Relaxed surfaces of AlY2Si2 (Immm)

Miller indices refer to the conventional cell with roughly a = 8.7 Å, b = 5.8 Å, c = 4.0 Å. A slab's termination, or an adsorbate's site, needn't be the most stable one. Unless it was free, the lattice is the bulk crystal's, which may come from another functional.

A (121) slab (6 Al, 12 Si and 12 Y atoms), relaxed in r2SCAN:
30
Lattice="5.6084 0 0 -0.2562 8.0379 0 0 0 27.5423" pbc="T T F"
Y 5.523 2.077 7.749
Si 5.302 7.136 7.954
Si 2.722 2.887 8.204
Al 1.151 4.965 8.316
Y 2.447 7.982 8.62
Y 4.091 5.087 9.831
Si 3.984 2.097 10.181
Al 5.344 8.033 10.385
Si 1.336 5.979 10.596
Y 1.218 2.984 10.872
Y 2.89 0.093 12.181
Si 2.557 5.136 12.461
Al 4.114 3.058 12.631
Si 0.093 0.965 12.818
Y 5.371 6.028 13.123
Y 1.404 3.129 14.42
Si 1.33 0.154 14.725
Al 2.661 6.099 14.911
Si 4.217 4.021 15.081
Y 4.141 1.026 15.361
Y -0.052 6.173 16.67
Si 5.438 3.178 16.946
Al 1.431 1.124 17.157
Si 2.791 7.06 17.361
Y 2.684 4.071 17.711
Y 4.328 1.175 18.923
Al 0.015 4.192 19.227
Si 4.052 6.27 19.338
Si 1.473 2.021 19.588
Y 1.252 7.08 19.793

A (010) slab (6 Al, 12 Si and 12 Y atoms), relaxed in r2SCAN:
30
Lattice="4.0754 0 0 0 8.7547 0 0 0 31.965" pbc="T T F"
Si 2.038 0 7.71
Y 0 1.869 8.694
Y 0 6.886 8.694
Al 2.038 4.377 8.994
Si 2.038 0 10.054
Si 0 4.377 10.48
Al 0 0 11.679
Y 2.038 2.527 11.696
Y 2.038 6.228 11.696
Si 0 4.377 12.902
Si 2.038 0 13.37
Al 2.038 4.377 14.545
Y 0 1.839 14.56
Y 0 6.916 14.56
Si 2.038 0 15.749
Si 0 4.377 16.216
Al 0 0 17.42
Y 2.038 2.538 17.405
Y 2.038 6.216 17.405
Si 0 4.377 18.595
Si 2.038 0 19.063
Y 0 1.85 20.269
Al 2.038 4.377 20.286
Y 0 6.904 20.269
Si 2.038 0 21.485
Si 0 4.377 21.911
Al 0 0 22.971
Y 2.038 2.509 23.271
Y 2.038 6.246 23.271
Si 0 4.377 24.255

A (110) slab (6 Al, 12 Si and 12 Y atoms), relaxed in r2SCAN:
30
Lattice="5.6084 0 0 2.6469 7.5939 0 0 0 29.6416" pbc="T T F"
Al 0.019 0.019 7.99
Y 1.337 2.635 8.981
Si 2.573 5.373 8.996
Y 5.396 6.55 8.995
Si 4.104 1.614 9.055
Si 2.805 1.073 11.032
Y 4.102 3.801 11.041
Si 6.881 4.892 10.977
Y 8.227 7.566 11.117
Al 1.225 2.665 12.406
Al 5.357 6.461 12.426
Si 1.138 0.439 13.835
Y 3.941 1.543 13.802
Si 5.244 4.234 13.813
Y 2.459 5.325 13.797
Y 1.215 2.669 15.845
Si 4.038 3.76 15.828
Y 5.341 6.451 15.84
Si 8.144 7.555 15.807
Al 3.925 1.533 17.216
Al 2.448 5.329 17.236
Y 1.055 0.428 18.525
Y 5.18 4.193 18.601
Si 6.477 6.921 18.61
Si 2.401 3.102 18.664
Y 3.886 1.445 20.647
Si 1.101 2.621 20.645
Si 5.178 6.38 20.587
Y 2.337 5.359 20.66
Al 1.007 0.382 21.652

A (011) slab (10 Al, 20 Si and 20 Y atoms), relaxed in r2SCAN:
50
Lattice="5.6084 0 0 2.4492 10.9462 0 0 0 31.8824" pbc="T T F"
Al 8.052 10.94 7.831
Si 4.125 1.942 8.415
Si 5.173 7.448 8.461
Y 2.394 8.013 9.218
Y 1.31 2.48 9.323
Y 4.168 4.835 9.281
Y 5.279 10.265 9.265
Si 1.36 5.317 10.149
Si 2.542 10.815 10.341
Al 4.146 1.814 10.997
Al 5.369 7.315 10.972
Si 2.592 3.815 11.65
Si 3.77 9.259 11.68
Y 5.402 4.351 12.606
Y 2.628 6.641 12.601
Y 1.413 1.176 12.66
Y 6.585 9.834 12.654
Si 4.24 1.715 13.604
Si 5.464 7.179 13.581
Al 2.659 3.698 14.276
Al 3.861 9.167 14.284
Si 5.449 0.195 14.993
Si 6.679 5.671 14.975
Y 2.659 0.732 15.948
Y 5.538 3.038 15.934
Y 3.891 6.209 15.936
Y 6.755 8.507 15.947
Si 2.748 3.575 16.89
Si 3.967 9.046 16.907
Al 5.538 0.073 17.607
Al 6.785 5.549 17.599
Si 3.957 2.055 18.279
Si 5.183 7.538 18.302
Y 1.175 2.594 19.222
Y 4.061 4.882 19.229
Y 2.409 8.075 19.281
Y 5.244 10.366 19.276
Si 1.268 5.458 20.202
Si 2.446 10.902 20.233
Al 4.051 1.956 20.886
Al 5.277 7.402 20.91
Si 2.495 3.901 21.542
Si 3.677 9.4 21.733
Y 1.278 1.29 22.559
Y 5.367 4.452 22.617
Y 6.478 9.882 22.601
Y 2.643 6.703 22.664
Si 5.473 7.269 23.422
Si 4.072 1.828 23.467
Al 2.594 3.776 24.052

A (211) slab (6 Al, 12 Si and 12 Y atoms), relaxed in r2SCAN:
30
Lattice="5.6084 0 0 -1.4223 6.8665 0 0 0 29.6286" pbc="T T F"
Si 4.179 4.338 7.716
Y 2.774 1.835 8.031
Al 4.166 6.792 8.303
Y 1.438 5.109 8.429
Si -0.046 2.585 8.653
Si 1.573 0.188 10.278
Y 4.204 4.497 10.678
Al 1.473 2.744 10.833
Y 4.363 0.985 11.054
Si 1.383 5.311 11.386
Si 3.052 2.888 12.947
Y 1.491 0.364 13.299
Al 2.961 5.457 13.496
Y 0.241 3.693 13.691
Si 4.284 1.154 14.048
Si -1.066 5.608 15.581
Y 2.977 3.069 15.938
Al 0.257 1.304 16.132
Y 1.726 6.397 16.33
Si 0.166 3.873 16.681
Si 1.834 1.451 18.242
Y -1.146 5.777 18.574
Al 1.744 4.017 18.795
Y 4.622 2.265 18.951
Si 1.645 6.574 19.351
Si 3.264 4.176 20.975
Y 1.78 1.653 21.199
Al 3.238 6.836 21.325
Y 0.444 4.927 21.597
Si 4.647 2.424 21.913

A (130) slab (6 Al, 12 Si and 12 Y atoms), relaxed in r2SCAN with the first 13 atoms held:
30
Lattice="4.0754 0 0 2.0377 13.4384 0 0 0 26.9382" pbc="T T F"
Si 4.075 4.532 11.368
Al 0 0 11.61
Si 2.038 8.906 11.853
Y 2.038 2.476 12.148
Y 2.038 6.079 12.931
Si 4.075 13.087 13.226
Al 4.075 8.555 13.469
Si 4.075 4.023 13.712
Y 2.038 11.031 14.007
Y 4.075 1.196 14.79
Si 2.038 8.204 15.085
Al 2.038 3.672 15.328
Si 4.075 12.578 15.571
Si 2.038 0.946 7.741
Al 4.075 10.023 8.146
Y 2.038 12.351 8.278
Y 4.075 2.518 9.08
Si 2.038 9.394 9.455
Al 2.038 4.882 9.924
Si 2.038 0.358 10.011
Y 4.076 7.331 10.219
Y 4.075 10.968 11.103
Y 4.076 6.163 15.854
Y 4.075 9.734 16.788
Si 4.075 3.309 16.892
Al 2.038 12.278 17.039
Si 2.038 7.642 17.392
Y 2.038 1.232 17.83
Y 2.037 4.818 18.517
Si 4.075 2.941 19.212
